Relaxed structures: Fm-3m Pt(111) on I41/amd TiO2(101)

12 cells of Pt(111) on 4 of TiO2(101), with [10-1] along [1-1-1]; the film is strained by −1.1% and −2.6% in the plane and +2.7% along its normal. The learned potential PET-MAD placed the film on the substrate, for up to three pairs of terminations. DFT then relaxed up to 6 Å on each side of the interface, with the rest of the substrate held and the rest of the film rigid, and the same atoms of each slab alone.

The interface (O96Pt72Ti48), relaxed in r2SCAN+rVV10:
216
Lattice="1.8927 5.1208 0 -13.2486 5.1208 0 0 0 48" pbc="T T F"
O -0.004 0.949 7.24
O -9.468 6.07 7.24
O -5.682 6.07 7.24
O -1.897 6.07 7.24
O -5.68 3.062 7.872
O -1.895 3.062 7.872
O -11.358 8.183 7.872
O -7.573 8.183 7.872
Ti -3.789 2.561 8.094
Ti -0.004 2.561 8.094
Ti -9.467 7.681 8.094
Ti -5.682 7.681 8.094
O -11.359 4.516 8.644
O -7.574 4.516 8.644
O -3.788 4.516 8.644
O -0.003 4.516 8.644
Ti -9.472 4.893 8.662
Ti -5.687 4.893 8.662
Ti -1.901 4.893 8.662
Ti -11.365 10.013 8.662
O -3.787 1.625 9.603
O -0.002 1.625 9.603
O -9.465 6.746 9.603
O -5.68 6.746 9.603
O -9.465 4.502 10.701
O -5.679 4.502 10.701
O -1.894 4.502 10.701
O -11.357 9.622 10.701
Ti 0.004 1.137 11.498
Ti -9.459 6.258 11.498
Ti -5.674 6.258 11.498
Ti -1.889 6.258 11.498
O -1.893 1.54 11.624
O -11.356 6.661 11.624
O -7.571 6.661 11.624
O -3.785 6.661 11.624
O -7.571 3.019 12.179
O -3.785 3.019 12.179
O 0 3.019 12.179
O -9.463 8.139 12.179
Ti -5.678 3.386 12.325
Ti -1.893 3.386 12.325
Ti -11.356 8.506 12.325
Ti -7.571 8.506 12.325
O 0 0.108 13.059
O -9.463 5.229 13.059
O -5.678 5.229 13.059
O -1.893 5.229 13.059
O -5.678 3.053 14.23
O -1.893 3.053 14.23
O -11.356 8.174 14.23
O -7.571 8.174 14.23
Ti -9.463 4.897 14.963
Ti -5.678 4.897 14.963
Ti -1.893 4.897 14.963
Ti -11.356 10.018 14.963
O -11.356 5.264 15.109
O -7.571 5.264 15.109
O -3.785 5.264 15.109
O 0 5.264 15.109
O -3.785 1.62 15.697
O 0 1.62 15.697
O -9.463 6.74 15.697
O -5.678 6.74 15.697
Ti -1.893 1.986 15.843
Ti -11.356 7.107 15.843
Ti -7.571 7.107 15.843
Ti -3.785 7.107 15.843
O -9.463 3.83 16.576
O -5.678 3.83 16.576
O -1.893 3.83 16.576
O -11.356 8.951 16.576
O -1.893 1.654 17.747
O -11.356 6.775 17.747
O -7.571 6.775 17.747
O -3.785 6.775 17.747
Ti -5.678 3.498 18.481
Ti -1.893 3.498 18.481
Ti -11.356 8.618 18.481
Ti -7.571 8.618 18.481
O -7.571 3.865 18.627
O -3.785 3.865 18.627
O 0 3.865 18.627
O -9.463 8.985 18.627
O 0 0.221 19.214
O -9.463 5.341 19.214
O -5.678 5.341 19.214
O -1.893 5.341 19.214
Ti -11.356 5.708 19.36
Ti -7.571 5.708 19.36
Ti -3.785 5.708 19.36
Ti 0 5.708 19.36
O -5.678 2.431 20.093
O -1.893 2.431 20.093
O -11.356 7.552 20.093
O -7.571 7.552 20.093
O -11.356 5.376 21.265
O -7.571 5.376 21.265
O -3.785 5.376 21.265
O 0 5.376 21.265
Ti -1.893 2.099 21.998
Ti -11.356 7.219 21.998
Ti -7.571 7.219 21.998
Ti -3.785 7.219 21.998
O -3.786 2.48 22.126
O -0.002 2.453 22.137
O -9.468 7.588 22.131
O -5.672 7.602 22.145
O -9.468 3.947 22.72
O -1.89 3.934 22.709
O -11.361 9.058 22.722
O -5.673 3.939 22.771
Ti -0.002 4.316 22.834
Ti -7.576 4.319 22.891
Ti -3.786 4.315 22.872
Ti -9.457 9.437 22.858
O -1.931 1.01 23.607
O -11.351 6.126 23.619
O -3.754 6.149 23.586
O -7.57 6.174 23.589
O -0.019 3.926 24.735
O -7.627 4.033 24.789
O -3.717 3.991 24.796
O -9.466 9.023 24.769
Ti -0.033 5.81 25.541
Ti -7.535 5.891 25.515
Ti -3.773 5.938 25.516
O -0.033 1.059 25.576
Ti -11.389 5.763 25.552
O -5.652 6.355 25.572
O -9.479 6.142 25.719
O -1.879 6.257 25.703
O -5.644 2.623 26.308
Ti -0.013 2.928 26.275
O -7.59 7.715 26.296
O -1.888 2.535 26.356
Ti -7.561 3.02 26.425
Ti -3.765 3.081 26.413
O -11.388 7.551 26.411
Ti -9.479 8.028 26.354
O 0.047 4.62 27.05
O -11.595 4.638 27.083
O -7.303 4.837 27.055
O -3.883 4.871 27.061
Pt -6.881 5.263 29.042
Pt -4.204 5.641 29.036
Pt -5.914 7.812 28.993
Pt -0.668 1.601 29.116
Pt 0.243 4.199 29.1
Pt -8.606 7.467 29.098
Pt -10.303 9.718 29.108
Pt -5.124 3.095 29.168
Pt -2.445 3.586 29.214
Pt -9.52 4.895 29.237
Pt -1.511 6.19 29.186
Pt -11.254 7.138 29.151
Pt -5.572 6.067 31.325
Pt 1.564 4.821 31.408
Pt -2.092 1.812 31.531
Pt 0.601 2.272 31.482
Pt -6.529 3.514 31.473
Pt -3.849 3.921 31.547
Pt -1.136 4.378 31.5
Pt -10.918 5.261 31.543
Pt -8.232 5.675 31.494
Pt -2.912 6.485 31.504
Pt -9.961 7.812 31.503
Pt -7.29 8.234 31.463
Pt -3.513 2.188 33.845
Pt -0.814 2.618 33.818
Pt -7.913 3.911 33.816
Pt -5.243 4.337 33.83
Pt -2.549 4.752 33.828
Pt 0.142 5.173 33.793
Pt -12.337 5.604 33.811
Pt -9.641 6.04 33.843
Pt -6.953 6.47 33.757
Pt -4.305 6.887 33.785
Pt -11.382 8.167 33.821
Pt -8.698 8.594 33.827
Pt -0.52 0.967 36.132
Pt -4.937 2.674 36.132
Pt -2.255 3.1 36.132
Pt 0.426 3.527 36.132
Pt -9.353 4.381 36.132
Pt -6.672 4.807 36.132
Pt -3.99 5.234 36.132
Pt -1.309 5.661 36.132
Pt -11.088 6.514 36.132
Pt -8.406 6.941 36.132
Pt -5.725 7.368 36.132
Pt -10.142 9.075 36.132
Pt -1.991 1.533 38.446
Pt 0.69 1.96 38.446
Pt -6.407 3.24 38.446
Pt -3.726 3.667 38.446
Pt -1.045 4.094 38.446
Pt 1.636 4.52 38.446
Pt -10.824 4.947 38.446
Pt -8.142 5.374 38.446
Pt -5.461 5.801 38.446
Pt -2.78 6.227 38.446
Pt -9.877 7.508 38.446
Pt -7.196 7.934 38.446
Pt -3.463 2.102 40.802
Pt -0.782 2.529 40.802
Pt -7.88 3.809 40.802
Pt -5.198 4.236 40.802
Pt -2.517 4.663 40.802
Pt 0.164 5.089 40.802
Pt -12.296 5.516 40.802
Pt -9.614 5.943 40.802
Pt -6.933 6.37 40.802
Pt -4.252 6.796 40.802
Pt -11.349 8.077 40.802
Pt -8.668 8.503 40.802

The strained slab of Fm-3m Pt(111) alone (Pt72), relaxed in r2SCAN+rVV10:
72
Lattice="1.8927 5.1208 0 -13.2486 5.1208 0 0 0 25.6" pbc="T T F"
Pt -0.681 1.44 6.994
Pt -5.098 3.147 6.993
Pt -2.416 3.574 6.993
Pt 0.265 4.001 6.994
Pt -9.514 4.854 6.993
Pt -6.832 5.281 6.993
Pt -4.151 5.708 6.993
Pt -1.47 6.135 6.993
Pt -11.249 6.988 6.994
Pt -8.567 7.415 6.993
Pt -5.886 7.842 6.993
Pt -10.302 9.548 6.994
Pt -2.116 1.876 9.331
Pt 0.565 2.303 9.331
Pt -6.533 3.584 9.331
Pt -3.852 4.01 9.331
Pt -1.17 4.437 9.331
Pt 1.511 4.863 9.331
Pt -10.949 5.29 9.331
Pt -8.268 5.717 9.331
Pt -5.587 6.144 9.331
Pt -2.905 6.571 9.331
Pt -10.003 7.851 9.331
Pt -7.321 8.278 9.331
Pt -3.544 2.317 11.649
Pt -0.862 2.744 11.649
Pt -7.96 4.024 11.649
Pt -5.279 4.45 11.649
Pt -2.597 4.877 11.648
Pt 0.084 5.304 11.649
Pt -12.376 5.731 11.649
Pt -9.695 6.157 11.649
Pt -7.014 6.584 11.648
Pt -4.332 7.011 11.648
Pt -11.43 8.291 11.649
Pt -8.749 8.717 11.648
Pt -0.583 1.116 13.96
Pt -4.999 2.824 13.96
Pt -2.318 3.25 13.96
Pt 0.363 3.677 13.96
Pt -9.415 4.53 13.96
Pt -6.734 4.957 13.96
Pt -4.053 5.384 13.96
Pt -1.372 5.811 13.96
Pt -11.15 6.664 13.96
Pt -8.469 7.091 13.96
Pt -5.788 7.517 13.96
Pt -10.204 9.224 13.96
Pt -2.054 1.683 16.274
Pt 0.627 2.11 16.274
Pt -6.47 3.39 16.274
Pt -3.789 3.817 16.274
Pt -1.107 4.243 16.274
Pt 1.574 4.67 16.274
Pt -10.886 5.097 16.274
Pt -8.205 5.524 16.274
Pt -5.524 5.95 16.274
Pt -2.842 6.377 16.274
Pt -9.94 7.657 16.274
Pt -7.259 8.084 16.274
Pt -3.526 2.252 18.629
Pt -0.845 2.679 18.629
Pt -7.942 3.959 18.629
Pt -5.261 4.386 18.629
Pt -2.58 4.812 18.629
Pt 0.102 5.239 18.629
Pt -12.358 5.666 18.629
Pt -9.677 6.093 18.629
Pt -6.996 6.519 18.629
Pt -4.314 6.946 18.629
Pt -11.412 8.226 18.629
Pt -8.731 8.653 18.629
